Relaxed structures: P63/mmc CrSb(10-11) on P63/mmc BN(0001)

1 cell of CrSb(10-11) on 5 of BN(0001), with [1-210] along [1-100]; the film is strained by +4.2% and −4.9% in the plane and +0.4% along its normal. The learned potential PET-MAD placed the film on the substrate, for up to three pairs of terminations. DFT then relaxed up to 6 Å on each side of the interface, with the rest of the substrate held and the rest of the film rigid, and the same atoms of each slab alone.

The interface (30 B, 8 Cr, 30 N and 8 Sb atoms), relaxed in r2SCAN+rVV10:
76
Lattice="0 4.3341 0 -6.2557 -2.1671 0 0 0 43.2" pbc="T T F"
N -4.988 -1.444 6.918
B -6.239 -0.722 6.918
B -3.737 -0.722 6.918
N -6.239 0.723 6.918
N -3.737 0.723 6.918
N -1.235 0.723 6.918
B -4.988 1.445 6.918
B -2.486 1.445 6.918
N -2.486 2.89 6.918
B -1.234 3.612 6.918
B -5.014 -1.454 10.241
N -3.763 -0.732 10.241
B -3.763 0.713 10.241
B -1.261 0.713 10.241
N -5.014 1.436 10.241
N -2.512 1.436 10.241
N -0.01 1.436 10.241
B -2.512 2.88 10.241
B -0.01 2.88 10.241
N -1.261 3.603 10.241
N -5.005 -1.445 13.61
B -3.753 -0.722 13.61
N -3.753 0.722 13.61
N -1.251 0.722 13.61
B -5.005 1.445 13.61
B -2.502 1.445 13.61
B 0 1.445 13.61
N -2.502 2.889 13.61
N 0 2.889 13.61
B -1.251 3.612 13.61
B -5.005 -1.445 16.845
N -3.753 -0.722 16.845
B -3.753 0.722 16.845
B -1.251 0.722 16.845
N -5.005 1.445 16.845
N -2.502 1.445 16.845
N 0 1.445 16.845
B -2.502 2.889 16.845
B 0 2.889 16.845
N -1.251 3.612 16.845
N -5.132 -1.375 20.13
B -3.881 -0.653 20.123
N -3.881 0.792 20.13
N -1.378 0.792 20.119
B -5.132 1.514 20.125
B -2.629 1.514 20.123
B -0.128 1.515 20.121
N -2.63 2.959 20.123
N -0.127 2.959 20.121
B -1.379 3.682 20.119
N -0.302 1.603 23.326
B -5.322 -1.292 23.429
B -1.549 0.881 23.365
N -5.309 1.603 23.392
N -2.801 1.602 23.39
B -2.788 3.041 23.439
B -0.303 3.046 23.365
N -1.55 3.771 23.363
N -4.056 -0.565 23.545
B -4.055 0.894 23.462
Cr -4.036 -0.461 25.861
Sb -0.169 1.693 27.124
Cr -1.874 -0.473 27.376
Sb -3.55 1.697 27.455
Cr -5.917 1.695 28.823
Sb -1.983 -0.469 30.205
Cr -3.699 1.698 30.272
Sb -5.404 -0.471 30.541
Cr -1.534 1.698 31.834
Sb -3.881 1.698 33.094
Cr -5.601 -0.47 33.347
Sb -1.066 3.864 33.599
Cr -3.412 -0.47 34.86
Sb -5.759 -0.47 36.121
Cr -1.224 3.864 36.373
Sb -2.944 1.698 36.625

The strained slab of P63/mmc CrSb(10-11) alone (8 Cr and 8 Sb atoms), relaxed in r2SCAN+rVV10:
16
Lattice="0 4.3341 0 -6.2557 -2.1671 0 0 0 24" pbc="T T F"
Cr -5.096 0.144 6.717
Sb -1.217 2.311 7.894
Cr -2.896 0.144 8.185
Sb -4.574 2.311 8.251
Cr -0.68 0.144 9.605
Sb -3.006 0.142 10.999
Cr -4.723 2.31 11.075
Sb -0.178 2.31 11.332
Cr -2.558 2.308 12.63
Sb -4.905 2.308 13.891
Cr -0.369 2.308 14.143
Sb -2.09 0.141 14.396
Cr -4.436 0.141 15.656
Sb -0.527 2.308 16.917
Cr -2.248 0.141 17.17
Sb -3.968 2.308 17.422

The interface (30 B, 8 Cr, 30 N and 8 Sb atoms), relaxed in r2SCAN+rVV10:
76
Lattice="0 4.3341 0 -6.2557 -2.1671 0 0 0 44.8" pbc="T T F"
N -4.988 -1.444 6.995
B -6.239 -0.722 6.995
B -3.737 -0.722 6.995
N -6.239 0.723 6.995
N -3.737 0.723 6.995
N -1.235 0.723 6.995
B -4.988 1.445 6.995
B -2.486 1.445 6.995
N -2.486 2.89 6.995
B -1.234 3.612 6.995
B -5.014 -1.454 10.318
N -3.763 -0.732 10.318
B -3.763 0.713 10.318
B -1.261 0.713 10.318
N -5.014 1.436 10.318
N -2.512 1.436 10.318
N -0.01 1.436 10.318
B -2.512 2.88 10.318
B -0.01 2.88 10.318
N -1.261 3.603 10.318
N -5.005 -1.445 13.687
B -3.753 -0.722 13.687
N -3.753 0.722 13.687
N -1.251 0.722 13.687
B -5.005 1.445 13.687
B -2.502 1.445 13.687
B 0 1.445 13.687
N -2.502 2.889 13.687
N 0 2.889 13.687
B -1.251 3.612 13.687
B -5.005 -1.445 16.923
N -3.753 -0.722 16.923
B -3.753 0.722 16.923
B -1.251 0.722 16.923
N -5.005 1.445 16.923
N -2.502 1.445 16.923
N 0 1.445 16.923
B -2.502 2.889 16.923
B 0 2.889 16.923
N -1.251 3.612 16.923
N -4.984 -1.456 20.22
B -6.235 -0.734 20.22
B -3.733 -0.734 20.22
N -6.236 0.711 20.22
N -3.733 0.711 20.221
N -1.231 0.711 20.22
B -4.984 1.433 20.22
B -2.482 1.433 20.219
N -2.482 2.878 20.22
B -1.231 3.601 20.22
B -4.963 -1.49 23.54
N -6.214 -0.768 23.532
N -3.711 -0.769 23.529
B -6.214 0.676 23.536
B -3.711 0.675 23.534
B -1.208 0.676 23.531
N -4.962 1.398 23.549
N -2.46 1.398 23.537
B -2.46 2.843 23.532
N -1.208 3.566 23.52
Sb -2.15 3.267 27.044
Cr -3.899 1.101 27.173
Sb -5.511 -1.066 27.298
Cr -1.661 1.099 28.643
Sb -4 1.101 29.983
Cr -5.71 -1.067 30.113
Sb -1.164 3.265 30.34
Cr -3.537 -1.067 31.654
Sb -5.917 -1.069 32.902
Cr -1.382 3.265 33.154
Sb -3.103 1.098 33.406
Cr -5.449 1.098 34.667
Sb -1.54 3.265 35.928
Cr -3.26 1.098 36.18
Sb -4.981 -1.069 36.432
Cr -1.072 1.098 37.693

The strained slab of P63/mmc CrSb(10-11) alone (8 Cr and 8 Sb atoms), relaxed in r2SCAN+rVV10:
16
Lattice="0 4.3341 0 -6.2557 -2.1671 0 0 0 24" pbc="T T F"
Sb -2.094 3.233 6.741
Cr -3.842 1.065 6.926
Sb -5.456 -1.103 7.043
Cr -1.615 1.066 8.368
Sb -3.95 1.071 9.721
Cr -5.662 -1.098 9.848
Sb -1.115 3.234 10.067
Cr -3.486 -1.096 11.386
Sb -5.867 -1.097 12.63
Cr -1.332 3.237 12.883
Sb -3.053 1.071 13.135
Cr -5.399 1.07 14.396
Sb -1.49 3.237 15.656
Cr -3.211 1.07 15.909
Sb -4.931 -1.097 16.161
Cr -1.022 1.071 17.422
